Relaxed structures: Au(111) on Sr2TiO4(001) (K2NiF4 structure)

The metal film is strained to fit the substrate, and the learned potential PET-MAD placed it. DFT then relaxed the substrate's upper half and the film's two nearest planes, with the rest of the film rigid.

The substrate's slab alone (48 O, 24 Sr and 12 Ti atoms), relaxed in r2SCAN+rVV10:
84
Lattice="3.875 7.7499 0 -7.7499 7.7499 0 0 0 31.4155" pbc="T T F"
O 0.001 0.003 5.5
O -3.874 3.878 5.5
O 0.001 3.878 5.5
O -3.874 7.753 5.5
O 0.001 7.753 5.5
O -3.874 11.628 5.5
Sr -1.941 5.809 5.659
Sr 1.934 5.809 5.659
Sr -5.816 9.684 5.659
Sr -1.941 9.684 5.659
Sr 1.934 9.683 5.659
Sr -1.941 13.559 5.659
Ti -0.001 3.873 7.447
Ti -3.876 7.748 7.447
Ti -0.001 7.748 7.447
Ti 3.874 7.748 7.447
Ti -3.876 11.623 7.447
Ti -0.001 11.623 7.447
O -0.004 1.936 7.457
O -1.939 3.872 7.456
O 1.936 3.872 7.456
O -3.879 5.811 7.457
O -0.004 5.811 7.457
O -5.814 7.747 7.456
O -1.939 7.747 7.456
O 1.936 7.747 7.456
O -3.879 9.686 7.457
O -0.004 9.686 7.457
O -1.939 11.622 7.456
O -3.879 13.561 7.457
Sr -1.937 1.938 9.307
Sr -5.812 5.812 9.307
Sr -1.937 5.812 9.307
Sr 1.938 5.812 9.307
Sr -5.812 9.687 9.307
Sr -1.937 9.687 9.307
O 0 0 9.466
O -3.875 3.875 9.466
O 0 3.875 9.466
O -3.875 7.75 9.466
O 0 7.75 9.466
O -3.875 11.625 9.466
O -1.938 1.938 11.768
O -5.812 5.813 11.768
O -1.938 5.813 11.768
O 1.937 5.813 11.768
O -5.812 9.688 11.768
O -1.938 9.688 11.768
Sr 0 0 11.917
Sr -3.875 3.875 11.917
Sr 0 3.875 11.917
Sr -3.875 7.75 11.917
Sr 0 7.75 11.917
Sr -3.875 11.625 11.917
Ti -1.937 1.937 13.778
O 0 1.938 13.768
O -1.938 3.875 13.768
O 1.937 3.875 13.768
Ti -5.812 5.812 13.778
O -3.875 5.813 13.768
Ti -1.937 5.812 13.778
O 0 5.813 13.768
Ti 1.938 5.812 13.778
O -5.813 7.75 13.768
O -1.938 7.75 13.768
O 1.937 7.75 13.768
Ti -5.812 9.687 13.778
O -3.875 9.688 13.768
Ti -1.937 9.687 13.778
O 0 9.687 13.768
O -1.938 11.625 13.768
O -3.875 13.562 13.768
Sr 0 -0.001 15.554
Sr -3.875 3.874 15.554
Sr 0 3.874 15.554
Sr -3.875 7.749 15.554
Sr 0 7.749 15.554
Sr -3.875 11.624 15.554
O -1.938 1.939 15.723
O -5.813 5.814 15.723
O -1.938 5.814 15.723
O 1.937 5.814 15.723
O -5.813 9.689 15.723
O -1.938 9.689 15.723

The strained film alone (48 Au atoms), relaxed in r2SCAN+rVV10:
48
Lattice="3.875 7.7499 0 -7.7499 7.7499 0 0 0 31.4155" pbc="T T F"
Au -0.616 1.037 18.133
Au -2.231 3.62 18.133
Au 0.675 3.62 18.133
Au -3.846 6.203 18.133
Au -0.939 6.203 18.133
Au 1.967 6.203 18.133
Au -5.46 8.786 18.133
Au -2.554 8.786 18.133
Au 0.352 8.786 18.133
Au -4.169 11.37 18.133
Au -1.262 11.37 18.133
Au -2.877 13.953 18.133
Au -0.779 2.737 20.451
Au -5.3 5.32 20.451
Au -2.394 5.32 20.451
Au 0.513 5.32 20.451
Au -6.914 7.903 20.451
Au -4.008 7.903 20.451
Au -1.102 7.903 20.451
Au 1.804 7.903 20.451
Au -5.623 10.487 20.451
Au -2.716 10.487 20.451
Au 0.19 10.487 20.451
Au -4.331 13.07 20.451
Au 0.7 1.861 22.745
Au -3.82 4.444 22.745
Au -0.914 4.444 22.745
Au 1.992 4.444 22.745
Au -5.435 7.027 22.745
Au -2.529 7.027 22.745
Au 0.377 7.027 22.745
Au 3.284 7.027 22.745
Au -4.143 9.611 22.745
Au -1.237 9.611 22.745
Au 1.669 9.611 22.745
Au -2.852 12.194 22.745
Au -0.699 1 25.112
Au -2.314 3.583 25.112
Au 0.593 3.583 25.112
Au -3.928 6.166 25.112
Au -1.022 6.166 25.112
Au 1.884 6.166 25.112
Au -5.543 8.749 25.112
Au -2.636 8.749 25.112
Au 0.27 8.749 25.112
Au -4.251 11.333 25.112
Au -1.345 11.333 25.112
Au -2.959 13.916 25.112
